Relaxed structures from a DFT study of the aqueous equilibrium [Bi(H2O)8]³⁺ + C6H5O7³⁻ ⇌ [Bi(C6H5O7)(H2O)4] + 4 H2O; ligand, in any protonation state: citrate

They can include metastable forms and fragments. Learned potentials proposed many of the starting structures.

A dissolved species (1 Bi, 6 C, 13 H and 11 O atoms, singlet), relaxed in B3LYP-D4 in a continuum of water:
31
pbc="F F F"
Bi 1.11 -0.46 1.118
O 0.295 0.325 -0.746
C -1.09 0.065 -0.907
C -1.313 -1.361 -1.444
C -0.827 -2.54 -0.602
O -0.017 -2.353 0.386
O -1.221 -3.675 -0.917
C -1.646 1.082 -1.925
C -1.36 2.534 -1.594
O -2.124 3.446 -1.875
O -0.197 2.783 -1.008
C -1.834 0.215 0.457
O -1.101 0.123 1.511
O -3.058 0.381 0.481
H -0.788 -1.436 -2.411
H -2.381 -1.521 -1.652
H -1.162 0.884 -2.897
H -2.726 0.956 -2.06
O 1.03 1.915 2.206
O 0.376 -1.533 3.478
O 2.795 -1.811 -0.39
O 2.983 1.12 0.087
H 0.139 2.05 2.569
H 2.321 -2.583 -0.739
H -0.578 -1.714 3.449
H 2.802 2.022 0.4
H 3.857 0.903 0.45
H 0.787 -2.403 3.612
H 1.63 1.997 2.965
H 0.254 1.888 -0.829
H 3.045 -1.296 -1.175

A dissolved species (1 Bi, 6 C, 11 H and 10 O atoms, singlet), relaxed in B3LYP-D4 in a continuum of water:
28
pbc="F F F"
Bi 0.439 -0.832 -1.663
O 0.762 0.352 0.147
C -0.326 0.267 1.05
C -0.223 -1.022 1.89
C -0.172 -2.37 1.173
O 0.103 -2.444 -0.093
O -0.361 -3.391 1.847
C -0.27 1.487 1.993
C -0.186 2.829 1.289
O -0.698 3.847 1.729
O 0.524 2.855 0.169
C -1.676 0.256 0.269
O -1.611 -0.131 -0.963
O -2.728 0.571 0.829
H -1.046 -1.065 2.618
H 0.711 -0.959 2.472
H -1.125 1.496 2.677
H 0.646 1.399 2.601
O -1.383 -2.293 -2.923
O 0.223 1.482 -2.809
O 2.966 -1.125 -1.121
H 0.81 1.897 -0.032
H -2.146 -2.462 -2.345
H -1.04 -3.174 -3.146
H 1.065 1.789 -3.185
H -0.036 2.172 -2.174
H 3.546 -0.926 -1.874
H 3.231 -0.503 -0.423

A dissolved species (1 Bi, 6 C, 17 H and 13 O atoms, singlet), relaxed in B3LYP-D4 in a continuum of water:
37
pbc="F F F"
Bi 1.169 0.41 -0.717
O -0.685 -0.569 -0.096
C -0.795 -1.132 1.19
C -1.42 -0.11 2.203
C -2.339 0.893 1.507
O -1.799 1.98 1.089
O -3.549 0.62 1.363
C -1.621 -2.436 1.075
C -2.885 -2.348 0.238
O -3.897 -2.984 0.502
O -2.819 -1.604 -0.854
C 0.61 -1.47 1.747
O 1.602 -0.899 1.159
O 0.726 -2.212 2.731
H -1.978 -0.66 2.973
H -0.614 0.446 2.7
H -1.881 -2.827 2.065
H -0.999 -3.194 0.569
O 2.077 3.071 -1.346
O 3.695 0.785 0.094
O -0.874 1.934 -1.509
O 0.798 2.024 1.063
O 0.017 -0.288 -3.018
O 2.141 -1.836 -1.569
H -1.941 -1.084 -0.808
H 1.718 3.452 -2.162
H 3.04 3.132 -1.446
H 3.902 0.065 0.713
H 4.324 0.673 -0.637
H -1.374 2.025 -0.663
H -0.582 2.831 -1.733
H 1.078 2.872 0.675
H -0.214 2.076 1.165
H 0.598 -0.159 -3.785
H -0.629 0.438 -3.062
H 2.839 -2.153 -0.973
H 2.563 -1.764 -2.441

A dissolved species (1 Bi, 6 C, 9 H and 9 O atoms, singlet), relaxed in B3LYP-D4 in a continuum of water:
25
pbc="F F F"
Bi 1.274 1.444 -1.496
O -0.219 0.681 -0.192
C -0.232 -0.727 -0.149
C -0.839 -1.149 1.189
C -0.045 -0.702 2.39
O 1.026 -0.115 2.367
O -0.641 -1.033 3.535
C -1.095 -1.271 -1.311
C -0.735 -0.848 -2.738
O 0.094 0.123 -2.963
O -1.289 -1.45 -3.67
C 1.199 -1.334 -0.291
O 2.086 -0.573 -0.847
O 1.423 -2.493 0.063
H -0.951 -2.242 1.25
H -1.853 -0.727 1.278
H -1.127 -2.37 -1.29
H -2.128 -0.922 -1.146
O 2.234 1.93 0.798
O -0.51 3.241 -1.486
H 1.969 2.796 1.149
H -1.175 3.078 -0.796
H 1.798 1.264 1.376
H -0.165 4.133 -1.311
H -0.098 -0.736 4.29

A dissolved species with 12 outer waters (1 Bi, 6 C, 37 H and 23 O atoms, singlet), relaxed in B3LYP-D4 in a continuum of water:
67
pbc="F F F"
Bi 0.803 -0.318 0.318
O 0.521 -0.228 -1.931
C -0.814 -0.473 -2.334
C -1.033 -1.985 -2.519
C -0.547 -2.835 -1.352
O -0.414 -2.288 -0.201
O -0.315 -4.048 -1.544
C -1.064 0.27 -3.67
C -0.725 1.744 -3.586
O -1.423 2.635 -4.056
O 0.405 2.03 -2.959
C -1.802 0.091 -1.267
O -1.314 0.453 -0.147
O -3.014 0.192 -1.541
H -0.511 -2.314 -3.429
H -2.103 -2.202 -2.667
H -0.4 -0.174 -4.429
H -2.101 0.151 -4.003
O 0.621 2.027 1.313
O -0.26 -1.037 2.543
O 2.743 -2.11 0.036
O 2.839 0.975 -0.668
H -0.264 2.231 1.71
H 2.367 -2.998 0.252
H -1.213 -0.745 2.623
H 2.605 1.93 -0.699
H 3.514 0.86 0.033
H -0.238 -2.028 2.607
H 1.307 1.982 2.034
H 0.715 1.164 -2.492
H 2.833 -2.096 -0.951
O 2.637 1.564 3.037
H 2.18 0.986 3.695
H 3.198 0.95 2.516
O 1.202 -0.128 4.667
H 0.61 0.328 5.283
H 0.616 -0.459 3.941
O 1.606 3.511 -0.773
H 1.093 3.24 -1.555
H 1.134 3.1 -0.011
O -4.472 -0.534 0.726
H -4.677 -1.472 0.591
H -3.995 -0.26 -0.091
O 1.451 -4.51 0.52
H 1.891 -5.372 0.462
H 0.795 -4.481 -0.223
O -1.927 2.544 2.122
H -2.445 2.708 1.287
H -2.117 3.295 2.704
O -0.032 -3.733 2.726
H 0.527 -4.063 1.982
H 0.445 -3.983 3.532
O -2.719 -0.03 2.826
H -2.483 0.91 2.652
H -3.337 -0.263 2.094
O 2.557 -1.863 -2.675
H 1.797 -1.243 -2.528
H 3.244 -1.328 -3.099
O 4.214 -0.182 1.44
H 5.147 -0.368 1.623
H 3.842 -1.001 1.044
O -3.332 2.882 -0.187
H -2.779 3.432 -0.792
H -3.358 2.002 -0.607
O -1.755 4.461 -1.843
H -1.598 3.964 -2.671
H -0.877 4.542 -1.438

A dissolved species with 12 outer waters (1 Bi, 6 C, 33 H and 21 O atoms, singlet), relaxed in B3LYP-D4 in a continuum of water:
61
pbc="F F F"
Bi -0.932 0.695 -2.348
O -1.75 -0.309 -0.653
C -1.57 -1.705 -0.653
C -1.621 -2.187 0.8
C -0.474 -1.698 1.645
O 0.362 -0.875 1.254
O -0.43 -2.234 2.839
C -2.701 -2.374 -1.465
C -2.92 -1.91 -2.904
O -2.385 -0.829 -3.356
O -3.668 -2.611 -3.615
C -0.204 -2.103 -1.287
O 0.331 -1.247 -2.079
O 0.28 -3.219 -1.043
H -1.646 -3.284 0.857
H -2.555 -1.828 1.262
H -2.574 -3.466 -1.481
H -3.649 -2.174 -0.938
O 0.666 1.343 -0.59
O -2.54 2.327 -1.522
H 0.576 2.26 -0.206
H -2.697 2.167 -0.552
H 0.528 0.696 0.132
H -2.135 3.238 -1.583
H 0.392 -1.931 3.37
O 1.255 1.042 3.104
H 0.95 0.389 2.44
H 2.039 1.473 2.675
O 4.423 0.153 0.367
H 4.009 -0.597 0.858
H 3.945 0.151 -0.494
O 2.841 0.238 -1.937
H 2.319 -0.568 -2.103
H 2.185 0.805 -1.481
O 3.011 -1.871 1.606
H 2.139 -1.453 1.459
H 3.045 -2.578 0.915
O 3.368 2.211 1.821
H 2.98 2.839 1.193
H 3.77 1.498 1.255
O 1.716 -1.542 4.153
H 1.701 -0.567 4.036
H 2.376 -1.839 3.492
O -4.228 -1.709 -6.149
H -3.728 -0.888 -6.273
H -3.998 -1.999 -5.231
O 0.362 3.797 0.418
H 1.178 4.274 0.632
H -0.06 3.565 1.287
O -2.739 1.505 1.059
H -2.32 0.718 0.635
H -2.048 1.909 1.628
O 2.924 -3.67 -0.482
H 2.005 -3.499 -0.799
H 3.498 -3.362 -1.2
O -1.274 4.685 -1.585
H -1.805 5.448 -1.309
H -0.672 4.494 -0.825
O -0.774 2.771 2.626
H -1.038 3.276 3.409
H -0.043 2.162 2.917

A dissolved species with 12 outer waters (1 Bi, 6 C, 39 H and 24 O atoms, singlet), relaxed in B3LYP-D4 in a continuum of water:
70
pbc="F F F"
Bi 0.813 -0.401 0.134
O -0.292 0.094 -1.754
C -1.593 -0.46 -1.826
C -1.535 -1.894 -2.377
C -0.739 -2.876 -1.53
O -0.322 -2.496 -0.377
O -0.529 -4.026 -1.969
C -2.446 0.425 -2.767
C -2.478 1.879 -2.353
O -3.475 2.588 -2.431
O -1.341 2.373 -1.892
C -2.254 -0.465 -0.412
O -1.508 -0.148 0.577
O -3.455 -0.769 -0.306
H -1.097 -1.868 -3.386
H -2.553 -2.302 -2.482
H -1.99 0.386 -3.77
H -3.473 0.049 -2.843
O 0.542 2.035 0.407
O 0.702 -0.079 2.785
O 2.21 -1.745 -1.671
O 2.955 0.843 -0.837
H -0.227 2.459 0.86
H 2.254 -2.694 -1.407
H -0.153 0.374 2.992
H 2.654 1.057 -1.76
H 3.077 1.692 -0.362
H 0.628 -0.986 3.171
H 1.361 2.477 0.734
H -0.689 1.59 -1.776
H 3.122 -1.42 -1.631
O 2.267 -2.533 1.354
H 2.144 -3.29 0.745
H 1.754 -2.731 2.169
O 4.381 -0.81 1.03
H 4.051 -0.303 0.263
H 3.695 -1.504 1.164
O 3.019 2.859 1.082
H 3.198 2.254 1.854
H 3.365 3.733 1.314
O 0.549 -2.702 3.489
H -0.265 -3.04 3.019
H 0.586 -3.143 4.35
O -1.473 -3.486 1.94
H -1.083 -3.183 1.09
H -2.301 -2.959 2.04
O 1.965 -4.359 -0.775
H 1.063 -4.449 -1.167
H 2.49 -5.097 -1.12
O -1.52 3.366 1.615
H -2.238 3.661 0.998
H -1.197 4.172 2.044
O -3.787 -1.961 2.152
H -3.759 -1.484 1.286
H -4.585 -2.509 2.111
O -3.527 4.179 -0.069
H -3.51 3.728 -0.941
H -3.445 5.122 -0.277
O 0.722 3.751 -3.387
H -0.079 3.519 -2.881
H 1.196 4.381 -2.822
O 3.301 0.932 2.931
H 2.37 0.612 2.963
H 3.752 0.295 2.326
O 1.795 1.158 -3.262
H 1.488 2.089 -3.35
H 1.007 0.679 -2.925
O -1.837 0.987 3.026
H -1.947 0.469 2.198
H -1.779 1.907 2.685
